Relaxed point defects in Ag2HgSiSe3S (Cm)

Each is one defect in a periodic cell, named by the atoms that it adds and removes. Nearby atoms may have rearranged, and its site needn't be the most stable one. Unless it was free, the lattice is the bulk crystal's, which may come from another functional.

One interstitial H atom (Ag12HHg6S6Se18Si6, charge +1), loosely relaxed in HSE06:
49
Lattice="-8.1724 4.0459 5.7908 -4.1772 8.0918 -5.8388 -4.1772 -8.0918 -5.8388" pbc="T T T"
S -8.891 -0.079 -10.222
H -7.967 -0.225 -9.259
Se -6.46 -2.16 -7.599
Se -6.489 2.192 -7.558
Se -10.459 1.784 -7.511
Ag -4.431 -1.727 -6.005
Ag -4.432 1.71 -6.024
Ag -8.516 -2.229 -5.857
Ag -12.536 1.809 -5.867
Ag -4.342 5.99 -5.891
Ag -4.26 -6.125 -5.816
Ag -8.53 2.104 -5.78
Ag -8.409 5.889 -5.847
Se -11.746 4.035 -4.585
Se -3.817 -3.943 -4.509
Se -7.857 -0.069 -4.485
Se -3.729 3.895 -4.503
Se -8.114 8.113 -4.454
S -8.469 -4.076 -4.212
S -12.505 0.033 -4.16
S -4.312 0.003 -4.201
S -8.302 4.014 -4.22
Si -14.306 0.012 -3.094
Si -10.046 4.021 -3.051
Si -10.224 -4.069 -3.043
Hg -6.024 -4.036 -3.048
Si -6.072 -0.028 -3.041
Hg -5.895 3.952 -3.033
Si -6.393 8.051 -2.996
Hg -9.977 -0.029 -2.931
Hg -10.282 8.084 -2.899
Hg -13.569 4.108 -2.812
Se -2.173 -2.273 -1.665
Se -6.327 6.229 -1.67
Se -10.365 -2.288 -1.635
Se -6.223 -1.814 -1.644
Se -6.288 1.745 -1.637
Se -10.345 2.244 -1.65
Se -2.106 2.292 -1.609
Se -10.325 5.773 -1.614
Se -10.368 10.366 -1.592
Ag -8.345 -1.86 -0.079
Ag -4.254 2.23 -0.106
Ag -8.377 1.834 0.009
Ag -8.351 6.282 0.04
Se -7.831 4.032 1.362
S -8.43 -0.058 1.616
Si -10.212 -0.01 2.729
Hg -10.041 4.076 2.805

One interstitial H atom (Ag12HHg6S6Se18Si6, charge -1), relaxed in HSE06:
49
Lattice="-8.1724 4.0459 5.7908 -4.1772 8.0918 -5.8388 -4.1772 -8.0918 -5.8388" pbc="T T T"
S -8.456 -0.092 -10.026
Si -10.219 -0.027 -8.87
Se -6.325 -2.302 -7.416
Se -10.286 1.741 -7.449
Se -6.294 2.239 -7.403
Ag -12.459 1.884 -5.983
Ag -4.351 6.251 -5.993
Ag -8.272 5.807 -5.881
Ag -8.444 -2.347 -5.816
Ag -4.327 -2.017 -5.742
Ag -4.314 1.887 -5.737
Ag -8.339 2.133 -5.723
Se -3.667 -4.212 -4.465
Se -7.811 8.059 -4.497
Se -8.154 -0.112 -4.387
Se -12.031 4.003 -4.433
Se -3.862 4.095 -4.406
S -4.702 -0.067 -4.267
S -12.659 0.041 -4.268
S -8.054 -4.186 -4.143
S -8.48 4.04 -4.142
Si -9.921 -4.092 -3.145
Si -6.331 -0.057 -3.007
Hg -10.349 -0.031 -2.956
Si -10.244 4.011 -3
Hg -9.951 8.041 -2.962
Si -14.284 8.086 -3.005
Hg -5.77 -4.012 -2.924
Hg -14.218 4.042 -2.939
Hg -6.02 3.987 -2.793
Se -2.148 -2.175 -1.762
Se -10.266 -2.36 -1.681
Se -2.091 2.188 -1.702
Se -10.311 10.333 -1.72
Se -6.409 1.708 -1.559
Se -10.398 2.235 -1.584
Se -10.393 5.813 -1.604
Se -6.272 6.317 -1.594
Se -6.234 -1.806 -1.54
Ag -12.423 -2.385 -0.154
Ag -4.26 2.151 -0.116
Ag -8.356 -1.853 0.024
Ag -8.44 6.156 0.085
Ag -8.543 1.96 0.263
H -10.045 3.375 1.029
Se -7.131 4.068 0.98
S -8.33 -0.035 1.699
Hg -10.145 4.442 2.296
Si -10.22 8.106 2.763
